Relaxed surfaces of Ac9HN8OBa (P4/mmm)

Miller indices refer to the conventional cell with roughly a = 3.9 Å, c = 27.4 Å. A slab's termination, or an adsorbate's site, needn't be the most stable one. Unless it was free, the lattice is the bulk crystal's, which may come from another functional.

A (001) slab with BaO beyond the crystal's formula (9 Ac, 2 Ba, 1 H, 8 N and 2 O atoms), relaxed in r2SCAN+rVV10:
22
Lattice="3.8798 0 0 0 3.8798 0 0 0 43.4749" pbc="T T F"
Ba 1.94 1.94 7.739
O 0 0 8.13
Ac 0 0 10.579
N 1.94 1.94 10.743
Ac 1.94 1.94 13.341
N 0 0 13.544
Ac 0 0 16.133
N 1.94 1.94 16.399
Ac 1.94 1.94 18.91
N 0 0 19.174
Ac 0 0 21.737
H 1.94 1.94 21.737
N 0 0 24.301
Ac 1.94 1.94 24.565
N 1.94 1.94 27.075
Ac 0 0 27.342
N 0 0 29.93
Ac 1.94 1.94 30.134
N 1.94 1.94 32.732
Ac 0 0 32.896
O 0 0 35.345
Ba 1.94 1.94 35.736

A (001) slab with Ac9Ba3N6O3H beyond the crystal's formula (36 Ac, 6 Ba, 4 H, 30 N and 6 O atoms), relaxed in r2SCAN+rVV10:
82
Lattice="3.8798 0 0 0 7.7595 0 0 0 71.1497" pbc="T T F"
Ba 1.94 1.94 7.899
Ba 1.94 5.82 7.971
O 0 0.015 8.391
O 0 3.865 8.391
N 1.94 5.82 10.791
Ac 0 4.017 10.874
Ac 0 7.622 10.874
N 0 3.882 13.516
N 0 7.757 13.516
Ac 1.94 1.94 13.711
Ac 1.94 5.82 13.712
N 1.94 1.94 16.346
Ac 0 3.886 16.39
N 1.94 5.82 16.424
Ac 0 7.753 16.39
Ac 1.94 1.94 19.021
Ac 1.94 5.82 19.042
N 0 0.011 19.137
N 0 3.869 19.137
Ac 0 0 21.772
H 1.94 1.94 21.755
Ac 0 3.879 21.772
H 1.94 5.82 21.78
N 0 3.881 24.341
N 0 7.758 24.341
Ac 1.94 1.94 24.577
Ac 1.94 5.82 24.581
N 1.94 1.94 27.078
N 1.94 5.82 27.086
Ac 0 0 27.348
Ac 0 3.879 27.348
N 0 0 29.983
N 0 3.879 29.983
Ac 1.94 1.94 30.113
Ac 1.94 5.82 30.112
N 1.94 1.94 32.675
N 1.94 5.82 32.676
Ac 0 0 32.846
Ac 0 3.88 32.846
O 0 0 35.575
Ba 1.94 1.94 35.574
O 0 3.88 35.575
Ba 1.94 5.82 35.575
Ac 0 0 38.303
Ac 0 3.88 38.303
N 1.94 1.94 38.474
N 1.94 5.82 38.475
Ac 1.94 1.94 41.038
Ac 1.94 5.82 41.037
N 0 0 41.167
N 0 3.88 41.167
Ac 0 0 43.802
Ac 0 3.88 43.802
N 1.94 1.94 44.063
N 1.94 5.82 44.071
Ac 1.94 1.94 46.569
Ac 1.94 5.82 46.573
N 0 0.001 46.809
N 0 3.878 46.809
Ac 0 0 49.378
H 1.94 1.94 49.369
Ac 0 3.88 49.378
H 1.94 5.82 49.395
N 0 3.89 52.013
N 0 7.749 52.013
Ac 1.94 1.94 52.108
Ac 1.94 5.82 52.129
N 1.94 1.94 54.726
Ac 0 0.007 54.76
Ac 0 3.873 54.76
N 1.94 5.82 54.804
Ac 1.94 1.94 57.438
Ac 1.94 5.82 57.438
N 0 0.002 57.634
N 0 3.878 57.634
Ac 0 0.138 60.276
Ac 0 3.742 60.276
N 1.94 1.94 60.359
O 0 3.895 62.758
O 0 7.745 62.758
Ba 1.94 1.94 63.179
Ba 1.94 5.82 63.25

A (001) slab with Ac9Ba3N6O3H beyond the crystal's formula (36 Ac, 6 Ba, 4 H, 30 N and 6 O atoms), relaxed in r2SCAN+rVV10:
82
Lattice="5.4868 0 0 0 5.4868 0 0 0 71.1497" pbc="T T F"
Ba 2.743 0 7.821
Ba 0 2.743 8.067
O 0 0 8.38
O 2.743 2.743 8.38
N 0 2.743 10.848
Ac 0 0 10.865
Ac 2.743 2.743 10.865
N 0 0 13.505
N 2.743 2.743 13.505
Ac 0 2.743 13.604
Ac 2.743 0 13.713
N 2.743 0 16.331
Ac 0 0 16.352
N 0 2.743 16.424
Ac 2.743 2.743 16.352
Ac 2.743 0 19
Ac 0 2.743 19.008
N 0 0 19.12
N 2.743 2.743 19.12
H 2.743 0 21.734
Ac 0 0 21.752
H 0 2.743 21.771
Ac 2.743 2.743 21.752
N 0 0 24.32
N 2.743 2.743 24.32
Ac 2.743 0 24.562
Ac 0 2.743 24.567
N 2.743 0 27.064
N 0 2.743 27.075
Ac 0 0 27.34
Ac 2.743 2.743 27.34
N 0 0 29.973
N 2.743 2.743 29.973
Ac 2.743 0 30.108
Ac 0 2.743 30.107
N 2.743 0 32.671
N 0 2.743 32.673
Ac 0 0 32.844
Ac 2.743 2.743 32.844
O 0 0 35.575
Ba 2.743 0 35.575
Ba 0 2.743 35.575
O 2.743 2.743 35.575
Ac 0 0 38.305
Ac 2.743 2.743 38.305
N 2.743 0 38.479
N 0 2.743 38.477
Ac 2.743 0 41.042
Ac 0 2.743 41.043
N 0 0 41.176
N 2.743 2.743 41.176
Ac 0 0 43.81
Ac 2.743 2.743 43.81
N 2.743 0 44.086
N 0 2.743 44.075
Ac 2.743 0 46.587
Ac 0 2.743 46.582
N 0 0 46.83
N 2.743 2.743 46.83
Ac 0 0 49.398
H 2.743 0 49.416
H 0 2.743 49.379
Ac 2.743 2.743 49.398
N 0 0 52.029
N 2.743 2.743 52.029
Ac 2.743 0 52.15
Ac 0 2.743 52.142
N 0 2.743 54.725
Ac 0 0 54.798
N 2.743 0 54.819
Ac 2.743 2.743 54.798
Ac 2.743 0 57.436
Ac 0 2.743 57.546
N 0 0 57.645
N 2.743 2.743 57.645
Ac 0 0 60.284
N 0 2.743 60.302
Ac 2.743 2.743 60.284
O 0 0 62.769
O 2.743 2.743 62.769
Ba 0 2.743 63.082
Ba 2.743 0 63.329

A (001) slab (18 Ac, 2 Ba, 2 H, 16 N and 2 O atoms), relaxed in r2SCAN+rVV10:
40
Lattice="3.8798 0 0 0 7.7595 0 0 0 43.4749" pbc="T T F"
Ac 0 7.755 7.946
H 1.94 6.139 8.038
N 0 0.003 10.219
Ac 1.94 2.03 10.71
Ac 1.94 5.674 10.665
N 0 3.863 10.957
N 1.94 1.892 13.175
N 1.94 5.849 13.194
Ac 0 3.873 13.47
Ac 0 7.732 13.478
N 0 7.739 16.083
Ac 1.94 1.921 16.263
N 0 3.86 16.301
Ac 1.94 5.8 16.265
N 1.94 1.91 18.812
N 1.94 5.822 18.822
Ac 0 3.859 18.966
Ac 0 7.739 19.006
Ba 1.94 1.922 21.738
Ba 1.94 5.802 21.737
O 0 7.742 21.661
O 0 3.862 21.813
Ac 0 3.859 24.468
Ac 0 7.739 24.509
N 1.94 1.942 24.653
N 1.94 5.79 24.662
Ac 1.94 1.92 27.21
Ac 1.94 5.801 27.212
N 0 7.74 27.174
N 0 3.859 27.392
Ac 0 3.852 29.996
Ac 0 7.753 30.005
N 1.94 1.97 30.28
N 1.94 5.771 30.3
N 0 7.743 32.518
Ac 1.94 1.794 32.81
Ac 1.94 5.91 32.765
N 0 3.883 33.256
H 1.94 2.26 35.437
Ac 0 3.876 35.529
